Relaxed structures from a DFT study of C on Al's site next to Mg on Al's site in Al2O3 (R-3c)

They can include metastable forms, forms that only their symmetry keeps from distorting, and reference structures, such as a clean host or a free molecule. Many lattices were held, and may come from another functional. Learned potentials proposed many of the starting structures, and made any amorphous part.

A supercell with the defect (74 Al, 1 C, 1 Mg and 114 O atoms), relaxed in r2SCAN:
190
Lattice="4.7596 10.9917 -4.3321 7.1393 -9.6178 -4.3321 -11.8989 -1.374 -4.3321" pbc="T T T"
Al -0.006 -0.006 -11.072
Al -0.016 -2.743 -10.574
Al -2.38 1.358 -10.573
Al 2.372 1.378 -10.59
O -0.907 -4.164 -9.794
O -3.105 -2.872 -9.766
O -0.722 -1.252 -9.767
O -3.318 0 -9.763
O -0.701 1.299 -9.794
O 1.657 2.88 -9.753
O -0.913 4.14 -9.752
O -3.1 5.391 -9.753
O -3.12 -5.387 -9.743
O 1.647 -2.866 -9.744
O 4.016 -1.271 -9.739
O 1.463 0.003 -9.742
O 6.205 -0.004 -9.736
O 4.007 1.259 -9.724
O -3.103 2.859 -9.737
Al -4.763 -5.481 -8.9
Al 0.002 -5.517 -8.926
Al 2.369 -1.379 -8.905
Al 7.131 -1.369 -8.897
Al -4.759 2.741 -8.901
Al 4.771 2.741 -8.908
Al 0.005 2.758 -8.921
Al -2.371 6.87 -8.915
Al -2.384 -1.374 -8.738
Al -2.37 -4.12 -8.45
Al -0.006 0.008 -8.455
Al -4.76 -8.236 -8.405
Al 2.382 -4.136 -8.436
Al -4.771 -0.016 -8.446
Al 4.751 -0.001 -8.413
Al 9.513 0.002 -8.388
Al -2.375 4.127 -8.43
Al 2.389 4.11 -8.427
Al -4.758 8.237 -8.421
O -1.589 -2.709 -7.695
O -3.937 -1.402 -7.703
O -1.611 -0.025 -7.702
O -3.835 -9.618 -7.587
O -1.651 -8.358 -7.583
O -6.411 -8.347 -7.583
O 0.739 -6.769 -7.581
O -4.026 -6.742 -7.573
O -6.219 -5.479 -7.58
O -1.447 -5.504 -7.585
O 3.314 -5.511 -7.596
O 0.746 -4.265 -7.59
O -4.017 -4.204 -7.552
O 5.48 -4.222 -7.585
O -6.468 -2.65 -7.617
O 3.083 -2.647 -7.579
O 7.859 -2.641 -7.588
O 0.885 -1.375 -7.554
O 5.669 -1.381 -7.59
O 10.448 -1.376 -7.587
O -6.435 -0.12 -7.59
O 3.088 -0.119 -7.573
O 7.859 -0.116 -7.584
O 0.733 1.504 -7.589
O 5.482 1.491 -7.583
O 10.248 1.492 -7.587
O 3.3 2.75 -7.577
O -6.214 2.751 -7.603
O -1.441 2.773 -7.582
O 8.061 2.753 -7.582
O -4.014 3.993 -7.572
O 0.738 4.031 -7.588
O 5.493 4.008 -7.581
O -6.402 5.606 -7.592
O -1.643 5.618 -7.593
O 3.122 5.6 -7.569
O -3.844 6.855 -7.586
O 0.948 6.906 -7.623
O -6.404 8.131 -7.59
O -1.694 8.132 -7.567
O -4.042 9.722 -7.578
O -4.017 1.445 -7.543
Al -4.809 -2.682 -6.854
Al -2.366 -6.867 -6.751
Al -0.053 -2.804 -6.841
Al -2.306 1.338 -6.828
Al 0.007 5.513 -6.754
Al -7.127 -6.87 -6.743
Al 2.392 -6.887 -6.741
Al 4.746 -2.734 -6.75
Al 9.513 -2.737 -6.739
Al -7.136 1.381 -6.736
Al 2.37 1.378 -6.746
Al 7.144 1.371 -6.737
Al -4.768 5.483 -6.745
Al 4.772 5.469 -6.716
Al -2.403 9.634 -6.715
Al 2.372 -9.63 -6.292
Al -4.738 -5.475 -6.255
Al 0.012 -5.514 -6.274
Al 4.762 -5.482 -6.25
Al -7.145 -1.381 -6.263
Al 2.339 -1.374 -6.263
Al -4.758 2.722 -6.258
Al 4.758 2.737 -6.258
Al -9.52 2.759 -6.255
Al 0.004 2.761 -6.268
Al -2.393 6.869 -6.258
Al 7.148 6.862 -6.255
Al 7.147 -1.366 -6.245
Al 2.393 6.871 -6.222
O -5.491 -1.61 -5.462
O 6.357 0.115 -5.465
O -5.746 1.437 -5.451
O 4.027 -9.737 -5.399
O 1.661 -8.13 -5.415
O 6.406 -8.121 -5.409
O -0.913 -6.869 -5.411
O 3.847 -6.856 -5.409
O -3.082 -5.573 -5.414
O 1.654 -5.601 -5.419
O 6.411 -5.593 -5.404
O -5.412 -3.998 -5.395
O -0.716 -4 -5.409
O 4.011 -4.006 -5.423
O -8.069 -2.762 -5.423
O 1.37 -2.715 -5.407
O 6.204 -2.743 -5.415
O -2.987 -2.513 -5.37
O -10.253 -1.489 -5.423
O 3.992 -1.492 -5.429
C -2.32 -1.397 -5.417
O -1.002 -1.422 -5.365
O -2.928 -0.273 -5.429
O -7.872 0.093 -5.412
O 1.606 0.11 -5.414
O -10.444 1.379 -5.411
O -0.936 1.371 -5.403
O 3.811 1.37 -5.421
O -3.099 2.522 -5.399
O -7.896 2.638 -5.417
O 1.64 2.641 -5.411
O 6.401 2.64 -5.41
O -5.474 4.225 -5.424
O -0.736 4.234 -5.42
O 4.029 4.228 -5.418
O -3.297 5.48 -5.422
O 1.453 5.498 -5.429
O 6.228 5.492 -5.414
O -0.726 6.763 -5.436
O 4.041 6.751 -5.409
O 1.664 8.339 -5.386
O 6.401 8.354 -5.434
O 3.841 9.62 -5.406
Al 4.752 -8.242 -4.561
Al 2.372 -4.127 -4.579
Al -9.516 0.001 -4.568
Mg -4.785 -0.016 -4.619
Al 4.739 -0.007 -4.59
Al -2.38 4.117 -4.579
Al 2.378 4.127 -4.57
Al 4.764 8.242 -4.558
Al -2.311 -4.167 -4.515
Al 0.009 0.079 -4.513
Al 2.385 -6.872 -4.091
Al 4.736 -2.756 -4.111
Al -7.119 1.355 -4.092
Al 2.387 1.388 -4.088
Al -0.008 5.502 -4.093
Al 4.76 5.496 -4.082
Al 0.038 -2.813 -4.034
Al -4.846 -2.717 -4.036
Al -2.345 1.446 -3.997
O 3.081 -2.861 -3.267
O 0.693 -1.26 -3.281
O 3.273 -0.002 -3.256
O 0.919 4.13 -3.25
O 3.098 5.386 -3.263
O 3.116 -5.383 -3.249
O 0.933 -4.156 -3.238
O -1.609 -2.865 -3.214
O -4.015 -1.332 -3.188
O -6.259 0.001 -3.191
O -1.467 0.018 -3.227
O -3.971 1.267 -3.218
O 0.728 1.277 -3.234
O -1.619 2.897 -3.231
O 3.105 2.864 -3.249
Al 2.368 -1.373 -2.412
Al 0.02 2.772 -2.376
Al -2.39 -1.382 -2.34
Al -0.01 0.009 -1.887
